Relaxed structures from a DFT study of interstitial H in amorphous In-Ga oxide (In:Ga = 3:1)

They can include metastable forms and reference structures, such as a clean host or a free molecule. Learned potentials proposed many of the starting structures, and made any amorphous part.

A periodic cell (Ga18HIn54O108, charge -1), relaxed in HSE06:
181
Lattice="13.2629 0 0 0 13.2629 0 0 0 13.2629" pbc="T T T"
O 8.594 6.068 0.02
O 9.265 1.329 0.109
Ga 2.016 3.342 0.05
O 4.308 10.091 0.054
O 1.576 1.313 0.167
Ga 7.483 1.513 0.482
O 5.137 7.587 0.458
O 10.613 8.862 0.478
O 0.606 4.402 0.726
O 12.342 11.649 0.803
O 3.974 12.704 0.817
O 7.697 9.17 0.949
In 7.417 4.832 1.127
O 0.992 9.268 1.109
In 2.534 10.793 1.142
O 9.485 11.468 1.097
In 10.475 2.467 1.346
H 4.998 1.875 1.381
In 12.051 5.323 1.43
In 4.047 6.15 1.504
In 9.097 7.672 1.485
O 2.076 6.762 1.609
O 6.335 11.467 1.592
In 5.551 9.324 1.65
O 2.546 2.973 1.922
O 5.535 4.802 1.855
In 11.261 10.287 1.982
In 1.909 0.97 2.237
O 7.217 1.057 2.235
O 10.515 6.356 2.242
O 11.861 3.482 2.345
O 8.774 3.651 2.252
In 5.439 13.223 2.401
In 4.583 3.125 2.62
In 8.121 10.756 2.559
O 1.588 12.079 2.627
In 1.421 4.663 2.719
O 7.836 6.404 2.744
In 0.607 7.995 2.783
O 3.748 10.192 2.859
O 9.644 9.306 3.044
O 4.632 7.586 3.137
O 13.166 6.092 3.163
O 10.234 1.483 3.291
O 11.412 11.994 3.267
O 3.662 0.59 3.376
O 0.17 0.968 3.433
O 3.386 4.877 3.509
O 6.676 9.376 3.541
Ga 13.18 12.399 3.53
O 12.396 9.285 3.558
In 9.51 5.314 3.688
In 8.004 2.317 3.788
In 6.513 7.221 4.028
Ga 10.072 13.038 4.026
Ga 3.534 8.702 4.123
In 3.331 11.907 4.064
O 8.518 12.073 4.108
In 12.119 2.468 4.221
O 5.769 2.541 4.251
O 1.74 8.854 4.257
O 5.57 12.014 4.326
O 0.603 3.841 4.463
In 10.665 8.806 4.797
O 11.008 4.273 4.868
O 8.33 4.081 5.004
Ga 6.02 10.279 5.015
O 5.777 5.515 5.115
O 9.81 6.916 5.133
O 0.329 11.607 5.14
Ga 3.943 5.337 5.179
Ga 0.297 9.674 5.328
In 12.59 5.542 5.429
O 8.385 1.192 5.455
O 4.45 9.456 5.542
O 10.928 0.086 5.639
O 13.016 7.55 5.65
O 3.423 7.009 5.789
In 7.115 12.844 5.75
O 2.678 1.499 5.981
In 4.737 2.055 5.976
O 6.822 7.87 5.973
O 2.878 11.837 5.99
Ga 6.969 4.608 6.148
O 11.867 9.987 6.185
O 12.625 2.441 6.34
In 1.429 3.151 6.269
O 3.64 3.953 6.376
O 9.383 9.367 6.46
O 6.941 10.817 6.476
In 9.908 4.216 6.673
In 1.521 7.341 6.725
In 12.278 12.16 6.739
O 5.5 0.371 6.819
O 1.052 5.221 6.821
In 8.666 7.401 6.837
Ga 9.709 0.767 6.932
O 1.427 9.414 6.872
Ga 2.351 0.033 6.958
In 5.048 7.783 7.013
O 6.292 3.271 7.223
O 8.197 5.364 7.338
O 11.391 5.436 7.368
Ga 8.598 10.791 7.367
O 8.576 12.642 7.362
In 3.071 10.444 7.52
O 0.641 0.062 7.706
O 9.417 2.489 7.714
O 5.269 6.042 8.117
In 11.286 9.347 8.104
O 11.155 0.26 8.179
In 12.567 1.866 8.311
O 4.626 9.365 8.273
O 1.174 3.022 8.43
In 4.576 4.04 8.35
O 9.972 7.587 8.516
O 3.126 12.436 8.463
O 12.445 11.118 8.641
O 4.042 2.002 8.687
Ga 1.279 5.051 8.721
O 1.984 6.888 8.691
In 5.042 0.089 8.848
In 7.698 2.928 8.894
O 9.7 10.584 8.869
Ga 11.611 6.324 8.98
O 12.562 7.952 8.977
O 7.254 8.613 8.956
O 6.403 11.728 9.251
Ga 6.034 9.927 9.395
In 0.974 12.146 9.468
O 12.966 5.124 9.624
O 1.955 10.248 9.597
O 2.947 4.548 9.722
O 6.67 1.28 9.804
In 10.891 12.109 9.847
In 6.179 6.12 9.942
Ga 8.739 7.994 9.852
In 2.48 2.433 10.029
O 6.056 3.988 9.985
In 1.151 8.232 10.011
O 12.098 2.097 10.296
O 8.08 6.353 10.408
O 8.927 3.4 10.539
O 1.755 0.562 10.61
In 7.62 12.845 10.654
O 9.566 0.232 10.768
O 10.974 6.234 10.787
O 5.191 9.475 10.963
O 12.798 12.511 10.976
O 4.6 6.554 11.163
In 3.297 10.524 11.199
O 4.39 12.327 11.172
O 9.505 8.684 11.301
In 10.324 2.126 11.399
Ga 3.078 5.503 11.351
O 1.403 6.293 11.435
In 5.821 2.452 11.491
O 1.101 3.235 11.618
In 9.361 5.155 11.601
O 13.153 8.941 11.636
O 3.823 2.151 11.723
In 12.898 4.858 11.704
In 0.095 1.246 11.795
O 2.695 8.535 11.765
O 10.718 11.17 11.812
O 7.432 11.2 11.869
In 11.326 7.95 11.991
Ga 4.533 8.187 12.112
In 3.084 0.252 12.343
In 13.046 10.896 12.334
O 6.54 0.539 12.473
O 1.86 11.481 12.49
O 10.972 3.979 12.572
In 8.988 10.13 12.699
In 5.669 11.765 12.853
O 11.694 1.254 13.022
O 3.306 4.727 13.008
O 7.017 3.182 13.055
O 12.539 6.593 13.091
In 1.226 7.613 13.079
In 10.653 12.743 13.228

A periodic cell (Ga18HIn54O108, charge -1), relaxed in r2SCAN:
181
Lattice="13.2629 0 0 0 13.2629 0 0 0 13.2629" pbc="T T T"
Ga 2.026 3.346 0.01
O 4.317 10.046 0.03
O 9.213 1.328 0.075
O 1.527 1.304 0.151
Ga 7.437 1.5 0.495
O 5.153 7.537 0.452
O 10.615 8.847 0.476
O 0.604 4.377 0.737
O 12.327 11.713 0.829
O 3.968 12.66 0.805
O 7.68 9.154 0.945
In 7.394 4.819 1.109
O 0.961 9.288 1.084
In 2.546 10.786 1.12
O 9.464 11.472 1.079
H 5.048 1.818 1.392
In 10.435 2.411 1.355
In 12.031 5.259 1.355
In 4.011 6.113 1.488
In 9.089 7.653 1.477
O 2.028 6.76 1.597
O 6.304 11.43 1.605
In 5.539 9.279 1.661
O 2.594 2.965 1.836
O 5.517 4.774 1.855
In 11.238 10.28 1.942
In 1.824 1.02 2.25
O 7.234 0.976 2.238
O 8.737 3.605 2.231
O 10.518 6.316 2.187
O 11.799 3.465 2.347
In 5.404 13.203 2.426
In 4.579 3.084 2.621
In 8.103 10.751 2.56
O 1.569 12.064 2.568
In 1.393 4.617 2.724
O 7.855 6.367 2.747
In 0.578 7.954 2.748
O 3.696 10.152 2.884
O 9.621 9.278 3.027
O 4.634 7.559 3.112
O 0.024 0.873 3.31
O 10.157 1.436 3.301
O 13.141 6.042 3.286
O 11.348 11.888 3.337
O 3.597 0.609 3.367
Ga 13.132 12.31 3.435
O 3.372 4.868 3.479
O 12.416 9.298 3.52
In 9.527 5.214 3.619
O 6.667 9.346 3.554
In 8.001 2.222 3.809
In 6.516 7.185 4.031
Ga 3.517 8.641 4.124
In 3.225 11.914 4.058
O 8.478 12.046 4.141
Ga 10.044 12.992 4.061
In 12.113 2.413 4.209
O 5.775 2.467 4.242
O 0.752 3.431 4.264
O 1.712 8.676 4.322
O 5.506 12.026 4.329
O 11.02 4.214 4.837
In 10.665 8.872 4.783
O 8.348 4.01 4.99
Ga 5.964 10.306 4.97
O 5.779 5.433 5.061
O 10.051 6.83 5.072
O 0.419 11.615 5.068
Ga 3.94 5.307 5.151
Ga 0.274 9.697 5.31
In 12.291 5.79 5.432
O 4.457 9.394 5.539
O 10.932 0.117 5.642
O 8.359 1.145 5.552
O 3.458 6.986 5.759
O 12.845 7.751 5.769
In 7.115 12.765 5.848
O 2.67 1.484 5.981
In 4.725 2.017 5.977
O 6.943 7.688 6.004
O 2.942 11.831 6.024
Ga 6.979 4.564 6.122
O 11.834 10.151 6.127
In 1.382 3.161 6.197
O 12.525 2.497 6.361
O 3.592 3.956 6.367
O 9.406 9.244 6.475
O 6.899 10.727 6.459
In 9.955 3.997 6.646
O 0.901 5.269 6.641
In 1.508 7.356 6.592
In 12.325 12.199 6.71
In 8.844 7.2 6.791
O 5.481 0.337 6.863
O 1.406 9.432 6.859
Ga 2.37 0.029 6.974
Ga 9.685 0.639 6.995
In 5.106 7.779 6.976
O 6.253 3.248 7.2
O 11.247 5.457 7.342
O 8.243 5.204 7.355
O 8.601 12.458 7.424
In 3.076 10.415 7.537
Ga 8.493 10.542 7.515
O 0.644 0.109 7.693
O 9.431 2.369 7.798
In 11.388 9.341 8.022
O 5.31 6.051 8.109
O 11.17 0.213 8.206
In 12.544 1.879 8.316
In 4.548 4.062 8.322
O 4.657 9.337 8.285
O 1.174 3.073 8.36
O 10.021 7.571 8.522
O 3.094 12.426 8.503
Ga 1.237 5.066 8.592
O 1.983 6.854 8.567
O 12.538 11.107 8.622
O 4.026 2.016 8.703
O 7.505 9.091 8.759
In 5.003 0.115 8.903
In 7.684 2.975 8.868
O 9.817 10.475 8.914
Ga 11.58 6.328 8.953
O 12.589 7.925 8.954
O 6.383 11.8 9.254
Ga 6.025 10.008 9.384
O 12.932 5.098 9.519
In 0.992 12.144 9.469
O 1.989 10.206 9.565
O 2.928 4.569 9.686
O 6.684 1.316 9.814
Ga 8.781 8.187 9.76
In 10.926 12.048 9.844
In 2.444 2.47 10.015
O 6.029 3.989 9.987
In 6.158 6.086 9.981
In 1.179 8.197 9.955
O 12.08 2.163 10.3
O 8.057 6.529 10.284
O 8.909 3.478 10.521
O 1.738 0.589 10.592
In 7.639 12.878 10.653
O 9.621 0.195 10.847
O 11.018 6.227 10.786
O 5.255 9.449 10.949
O 12.791 12.521 10.986
O 4.565 6.571 11.142
In 3.314 10.508 11.173
O 4.384 12.336 11.155
Ga 3.039 5.526 11.304
O 9.475 8.631 11.337
In 10.29 2.179 11.406
O 1.358 6.319 11.351
In 5.782 2.448 11.49
In 9.318 5.259 11.545
O 1.079 3.269 11.593
In 12.846 4.874 11.615
O 13.181 8.954 11.605
O 2.714 8.521 11.743
In 0.066 1.257 11.792
O 3.769 2.182 11.76
O 10.756 11.095 11.821
O 7.438 11.199 11.841
In 11.35 7.98 11.967
Ga 4.55 8.189 12.124
In 3.053 0.245 12.345
In 13.047 10.899 12.367
O 6.51 0.526 12.468
O 1.868 11.481 12.455
O 10.948 4.04 12.571
In 8.971 10.111 12.7
In 5.673 11.755 12.852
O 11.655 1.285 13.018
O 6.987 3.17 13.05
O 3.274 4.78 12.975
In 1.218 7.627 13.041
O 12.55 6.605 13.081
O 8.513 6.101 13.238
In 10.601 12.754 13.151

A periodic cell (Ga18HIn54O108, charge -1), relaxed in HSE06:
181
Lattice="13.2629 0 0 0 13.2629 0 0 0 13.2629" pbc="T T T"
Ga 1.99 3.319 0.044
O 4.315 10.063 0.017
O 9.239 1.326 0.103
O 1.554 1.296 0.156
Ga 7.458 1.499 0.486
O 5.13 7.57 0.46
O 10.604 8.849 0.469
O 0.592 4.382 0.726
O 12.327 11.658 0.79
O 3.957 12.673 0.813
O 7.688 9.161 0.929
In 7.408 4.808 1.113
O 0.978 9.255 1.088
In 2.53 10.772 1.124
O 9.472 11.468 1.075
H 4.99 1.844 1.367
In 10.437 2.419 1.376
In 12.029 5.28 1.383
In 4.034 6.129 1.5
In 9.077 7.655 1.459
O 2.063 6.748 1.597
In 5.55 9.306 1.638
O 6.322 11.445 1.578
O 5.522 4.778 1.836
O 2.53 2.951 1.914
In 11.248 10.283 1.957
In 1.892 0.952 2.228
O 7.203 1.025 2.236
O 8.745 3.612 2.246
O 10.466 6.288 2.165
O 11.838 3.448 2.329
In 5.424 13.194 2.408
In 8.112 10.747 2.542
In 4.572 3.1 2.598
O 1.575 12.056 2.609
In 1.403 4.651 2.707
O 7.826 6.382 2.727
In 0.578 7.974 2.763
O 3.744 10.168 2.834
O 9.628 9.296 3.017
O 13.129 6.071 3.135
O 4.627 7.552 3.132
O 10.205 1.454 3.318
O 11.398 11.969 3.269
O 3.641 0.57 3.367
O 0.152 0.944 3.424
O 3.372 4.858 3.489
O 12.38 9.275 3.531
O 6.668 9.35 3.528
Ga 13.167 12.373 3.515
In 9.503 5.276 3.659
In 7.989 2.26 3.808
In 6.513 7.201 4.024
In 3.303 11.884 4.05
Ga 10.057 12.999 4.043
Ga 3.522 8.673 4.096
O 8.494 12.055 4.095
O 5.758 2.523 4.233
In 12.114 2.451 4.212
O 1.731 8.843 4.218
O 5.542 11.998 4.312
O 0.588 3.825 4.449
O 11 4.246 4.846
In 10.638 8.836 4.778
O 8.331 4.036 4.989
Ga 5.993 10.272 4.982
O 5.773 5.483 5.1
O 9.858 6.896 5.067
O 0.344 11.59 5.122
Ga 3.939 5.314 5.155
Ga 0.302 9.651 5.306
In 12.56 5.546 5.404
O 8.36 1.142 5.499
O 4.446 9.411 5.515
O 13.033 7.542 5.622
O 10.901 0.038 5.659
O 3.418 6.98 5.777
In 7.122 12.774 5.802
O 2.667 1.49 5.968
In 4.728 2.037 5.954
O 6.857 7.787 5.986
O 2.891 11.82 5.986
Ga 6.976 4.585 6.129
O 11.875 9.98 6.153
O 12.595 2.437 6.336
In 1.409 3.139 6.259
O 3.631 3.941 6.363
O 9.382 9.32 6.464
O 6.903 10.766 6.457
In 9.926 4.126 6.658
In 1.52 7.318 6.717
In 12.287 12.141 6.727
O 5.491 0.361 6.809
O 1.029 5.206 6.805
In 8.741 7.322 6.788
O 1.44 9.392 6.846
Ga 2.342 0.019 6.938
Ga 9.674 0.669 6.976
In 5.049 7.764 6.976
O 6.278 3.268 7.217
O 8.227 5.307 7.318
O 11.358 5.431 7.33
O 8.561 12.518 7.421
In 3.069 10.428 7.52
Ga 8.489 10.605 7.517
O 0.635 0.07 7.686
O 9.41 2.427 7.726
O 5.276 6.057 8.141
In 11.341 9.341 8.072
O 11.155 0.23 8.191
O 4.65 9.354 8.246
In 12.552 1.848 8.303
In 4.561 4.047 8.327
O 1.163 3.01 8.419
O 9.994 7.58 8.496
O 3.109 12.432 8.455
O 12.508 11.11 8.614
O 4.03 2.011 8.68
Ga 1.267 5.036 8.703
O 1.994 6.862 8.678
In 5.019 0.121 8.834
O 7.508 9.095 8.779
In 7.691 2.93 8.873
Ga 11.6 6.321 8.943
O 12.595 7.925 8.926
O 9.811 10.545 8.893
O 6.352 11.798 9.262
Ga 6.01 9.999 9.373
In 0.986 12.139 9.452
O 12.944 5.109 9.589
O 1.975 10.225 9.577
O 2.938 4.534 9.714
O 6.671 1.3 9.805
Ga 8.761 8.147 9.772
In 10.909 12.096 9.844
In 2.465 2.425 10.023
O 6.035 3.971 9.987
In 6.132 6.061 10.001
In 1.159 8.212 9.995
O 12.078 2.104 10.286
O 8.02 6.519 10.312
O 8.914 3.46 10.509
O 1.741 0.556 10.601
In 7.623 12.866 10.649
O 9.578 0.236 10.792
O 10.971 6.252 10.755
O 5.213 9.414 10.915
O 12.797 12.501 10.965
O 4.565 6.528 11.196
In 3.297 10.498 11.19
O 4.37 12.3 11.179
O 9.49 8.668 11.309
In 10.304 2.168 11.397
Ga 3.043 5.476 11.352
O 1.378 6.282 11.414
In 5.8 2.433 11.49
In 9.321 5.236 11.529
O 1.082 3.23 11.606
O 13.148 8.938 11.608
O 3.805 2.125 11.716
In 12.862 4.849 11.663
In 0.071 1.24 11.78
O 2.69 8.517 11.754
O 7.425 11.197 11.838
O 10.72 11.153 11.806
In 11.325 7.955 11.978
Ga 4.528 8.18 12.117
In 3.061 0.228 12.339
In 13.038 10.888 12.329
O 6.527 0.524 12.467
O 10.954 4.02 12.523
O 1.852 11.46 12.477
In 8.977 10.128 12.686
In 5.667 11.758 12.842
O 11.669 1.265 13.01
O 6.992 3.162 13.048
O 3.28 4.7 13.005
O 12.53 6.586 13.07
In 1.211 7.597 13.064
O 8.517 6.071 13.224
In 10.632 12.746 13.189
